Relaxed structures from a DFT study of a single Rh adatom at a B step (with a triangular microfacet), with Al in every second site of its edge, of Rh(111)

They can include metastable forms and reference structures, such as a clean host or a free molecule. Learned potentials proposed many of the starting structures, and made any amorphous part.

A clean slab (Al2Rh94, net moment 3.7 μB), relaxed in r2SCAN+rVV10 with the first 48 atoms held:
96
Lattice="10.7147 0 0 0 12.564 0 0 0 24.8" pbc="T T F"
Rh 0 4.569 2
Rh 2.679 4.569 2
Rh 5.358 4.569 2
Rh 8.036 4.569 2
Rh 1.34 6.853 2.404
Rh 4.018 6.853 2.404
Rh 6.697 6.853 2.404
Rh 9.376 6.853 2.404
Rh 0 9.137 2.808
Rh 2.679 9.137 2.808
Rh 5.358 9.137 2.808
Rh 8.036 9.137 2.808
Rh 1.34 11.422 3.212
Rh 4.018 11.422 3.212
Rh 6.697 11.422 3.212
Rh 9.376 11.422 3.212
Rh 0 1.142 3.615
Rh 2.679 1.142 3.615
Rh 5.358 1.142 3.615
Rh 8.036 1.142 3.615
Rh 1.34 3.427 4.019
Rh 4.018 3.427 4.019
Rh 6.697 3.427 4.019
Rh 9.376 3.427 4.019
Rh 0 5.711 4.423
Rh 2.679 5.711 4.423
Rh 5.358 5.711 4.423
Rh 8.036 5.711 4.423
Rh 1.34 7.995 4.827
Rh 4.018 7.995 4.827
Rh 6.697 7.995 4.827
Rh 9.376 7.995 4.827
Rh 0 10.28 5.231
Rh 2.679 10.28 5.231
Rh 5.358 10.28 5.231
Rh 8.036 10.28 5.231
Rh 1.34 0 5.634
Rh 4.018 0 5.634
Rh 6.697 0 5.634
Rh 9.376 0 5.634
Rh 0 2.284 6.038
Rh 2.679 2.284 6.038
Rh 5.358 2.284 6.038
Rh 8.036 2.284 6.038
Rh 1.34 4.569 6.442
Rh 4.018 4.569 6.442
Rh 6.697 4.569 6.442
Rh 9.376 4.569 6.442
Rh 0 6.848 6.823
Rh 2.679 6.848 6.823
Rh 5.358 6.848 6.823
Rh 8.036 6.848 6.823
Rh 1.34 9.135 7.224
Rh 4.018 9.122 7.247
Rh 6.697 9.135 7.224
Rh 9.376 9.122 7.247
Rh 2.681 11.412 7.628
Rh 5.356 11.412 7.628
Rh 8.038 11.412 7.628
Rh 10.713 11.412 7.628
Rh 1.34 1.127 8.037
Rh 4.018 1.133 8.044
Rh 6.697 1.127 8.037
Rh 9.376 1.133 8.044
Rh 0 3.413 8.429
Rh 2.679 3.413 8.429
Rh 5.358 3.413 8.429
Rh 8.036 3.413 8.429
Rh 1.34 5.728 8.85
Rh 4.018 5.707 8.822
Rh 6.697 5.728 8.85
Rh 9.376 5.707 8.822
Rh 0.004 8.026 9.3
Rh 2.675 8.026 9.3
Rh 5.361 8.026 9.3
Rh 8.033 8.026 9.3
Rh 1.34 10.308 9.639
Rh 4.018 10.289 9.624
Rh 6.697 10.308 9.639
Rh 9.376 10.289 9.624
Rh 0.001 0.005 10.028
Rh 2.678 0.005 10.028
Rh 5.358 0.005 10.028
Rh 8.036 0.005 10.028
Rh 1.34 2.27 10.428
Rh 4.018 2.298 10.422
Rh 6.697 2.27 10.428
Rh 9.376 2.298 10.422
Rh 0.014 4.534 10.82
Rh 2.666 4.534 10.82
Rh 5.371 4.534 10.82
Rh 8.023 4.534 10.82
Al 4.018 6.757 11.124
Al 9.376 6.757 11.124
Rh 1.34 6.793 11.197
Rh 6.697 6.793 11.197

A clean slab (Al2Rh94), relaxed in PBEsol with the first 48 atoms held:
96
Lattice="10.692 0 0 0 12.5375 0 0 0 24.7477" pbc="T T F"
Rh 0 4.559 1.996
Rh 2.673 4.559 1.996
Rh 5.346 4.559 1.996
Rh 8.019 4.559 1.996
Rh 1.337 6.839 2.399
Rh 4.01 6.839 2.399
Rh 6.683 6.839 2.399
Rh 9.356 6.839 2.399
Rh 0 9.118 2.802
Rh 2.673 9.118 2.802
Rh 5.346 9.118 2.802
Rh 8.019 9.118 2.802
Rh 1.337 11.398 3.205
Rh 4.01 11.398 3.205
Rh 6.683 11.398 3.205
Rh 9.356 11.398 3.205
Rh 0 1.14 3.608
Rh 2.673 1.14 3.608
Rh 5.346 1.14 3.608
Rh 8.019 1.14 3.608
Rh 1.337 3.419 4.011
Rh 4.01 3.419 4.011
Rh 6.683 3.419 4.011
Rh 9.356 3.419 4.011
Rh 0 5.699 4.414
Rh 2.673 5.699 4.414
Rh 5.346 5.699 4.414
Rh 8.019 5.699 4.414
Rh 1.337 7.978 4.817
Rh 4.01 7.978 4.817
Rh 6.683 7.978 4.817
Rh 9.356 7.978 4.817
Rh 0 10.258 5.22
Rh 2.673 10.258 5.22
Rh 5.346 10.258 5.22
Rh 8.019 10.258 5.22
Rh 1.337 0 5.622
Rh 4.01 0 5.622
Rh 6.683 0 5.622
Rh 9.356 0 5.622
Rh 0 2.28 6.026
Rh 2.673 2.28 6.026
Rh 5.346 2.28 6.026
Rh 8.019 2.28 6.026
Rh 1.337 4.559 6.429
Rh 4.01 4.559 6.429
Rh 6.683 4.559 6.429
Rh 9.356 4.559 6.429
Rh 0 6.833 6.805
Rh 2.674 6.833 6.805
Rh 5.346 6.833 6.805
Rh 8.02 6.833 6.805
Rh 1.337 9.115 7.205
Rh 4.01 9.104 7.225
Rh 6.683 9.115 7.205
Rh 9.356 9.104 7.225
Rh 2.675 11.392 7.607
Rh 5.345 11.392 7.607
Rh 8.021 11.392 7.607
Rh 10.691 11.392 7.607
Rh 1.337 1.126 8.016
Rh 4.01 1.132 8.024
Rh 6.683 1.126 8.016
Rh 9.356 1.132 8.024
Rh 0 3.403 8.409
Rh 2.673 3.403 8.409
Rh 5.346 3.403 8.409
Rh 8.019 3.403 8.409
Rh 1.337 5.713 8.828
Rh 4.01 5.694 8.802
Rh 6.683 5.713 8.828
Rh 9.356 5.694 8.802
Rh 0.004 8.01 9.27
Rh 2.669 8.01 9.27
Rh 5.35 8.01 9.27
Rh 8.015 8.01 9.27
Rh 1.337 10.287 9.607
Rh 4.01 10.27 9.595
Rh 6.683 10.287 9.607
Rh 9.356 10.27 9.595
Rh 0.001 0.006 9.998
Rh 2.672 0.006 9.998
Rh 5.347 0.006 9.998
Rh 8.018 0.006 9.998
Rh 1.337 2.261 10.395
Rh 4.01 2.294 10.394
Rh 6.683 2.261 10.395
Rh 9.356 2.294 10.394
Rh 0.015 4.52 10.788
Rh 2.659 4.52 10.788
Rh 5.361 4.52 10.788
Rh 8.005 4.52 10.788
Al 4.01 6.742 11.108
Al 9.356 6.742 11.108
Rh 1.337 6.772 11.158
Rh 6.683 6.772 11.158

A clean slab (Al2Rh94), relaxed in RPBE with the first 48 atoms held:
96
Lattice="10.9002 0 0 0 12.7817 0 0 0 25.2295" pbc="T T F"
Rh 0 4.648 2.035
Rh 2.725 4.648 2.035
Rh 5.45 4.648 2.035
Rh 8.175 4.648 2.035
Rh 1.363 6.972 2.445
Rh 4.088 6.972 2.445
Rh 6.813 6.972 2.445
Rh 9.538 6.972 2.445
Rh 0 9.296 2.856
Rh 2.725 9.296 2.856
Rh 5.45 9.296 2.856
Rh 8.175 9.296 2.856
Rh 1.363 11.62 3.267
Rh 4.088 11.62 3.267
Rh 6.813 11.62 3.267
Rh 9.538 11.62 3.267
Rh 0 1.162 3.678
Rh 2.725 1.162 3.678
Rh 5.45 1.162 3.678
Rh 8.175 1.162 3.678
Rh 1.363 3.486 4.089
Rh 4.088 3.486 4.089
Rh 6.813 3.486 4.089
Rh 9.538 3.486 4.089
Rh 0 5.81 4.5
Rh 2.725 5.81 4.5
Rh 5.45 5.81 4.5
Rh 8.175 5.81 4.5
Rh 1.363 8.134 4.91
Rh 4.088 8.134 4.91
Rh 6.813 8.134 4.91
Rh 9.538 8.134 4.91
Rh 0 10.458 5.321
Rh 2.725 10.458 5.321
Rh 5.45 10.458 5.321
Rh 8.175 10.458 5.321
Rh 1.363 0 5.732
Rh 4.088 0 5.732
Rh 6.813 0 5.732
Rh 9.538 0 5.732
Rh 0 2.324 6.143
Rh 2.725 2.324 6.143
Rh 5.45 2.324 6.143
Rh 8.175 2.324 6.143
Rh 1.363 4.648 6.554
Rh 4.088 4.648 6.554
Rh 6.813 4.648 6.554
Rh 9.538 4.648 6.554
Rh 0 6.965 6.934
Rh 2.726 6.965 6.934
Rh 5.45 6.965 6.934
Rh 8.176 6.965 6.934
Rh 1.363 9.291 7.34
Rh 6.813 9.291 7.34
Rh 4.088 9.279 7.364
Rh 9.538 9.279 7.364
Rh 2.727 11.613 7.749
Rh 5.449 11.613 7.749
Rh 8.177 11.613 7.749
Rh 10.899 11.613 7.749
Rh 1.363 1.147 8.169
Rh 6.813 1.147 8.169
Rh 4.088 1.154 8.178
Rh 9.538 1.154 8.178
Rh 0.001 3.469 8.571
Rh 2.725 3.469 8.571
Rh 5.451 3.469 8.571
Rh 8.175 3.469 8.571
Rh 1.363 5.829 9.002
Rh 4.088 5.804 8.966
Rh 6.813 5.829 9.002
Rh 9.538 5.804 8.966
Rh 0.003 8.167 9.455
Rh 2.723 8.167 9.455
Rh 5.453 8.167 9.455
Rh 8.173 8.167 9.455
Rh 1.363 10.489 9.789
Rh 4.088 10.471 9.777
Rh 6.813 10.489 9.789
Rh 9.538 10.471 9.777
Rh 0.002 0.006 10.191
Rh 2.724 0.006 10.191
Rh 5.452 0.006 10.191
Rh 8.174 0.006 10.191
Rh 1.363 2.304 10.597
Rh 4.088 2.343 10.595
Rh 6.813 2.304 10.597
Rh 9.538 2.343 10.595
Rh 0.014 4.612 10.999
Rh 2.712 4.612 10.999
Rh 5.464 4.612 10.999
Rh 8.162 4.612 10.999
Al 4.088 6.86 11.29
Al 9.538 6.86 11.29
Rh 1.363 6.908 11.386
Rh 6.813 6.908 11.386
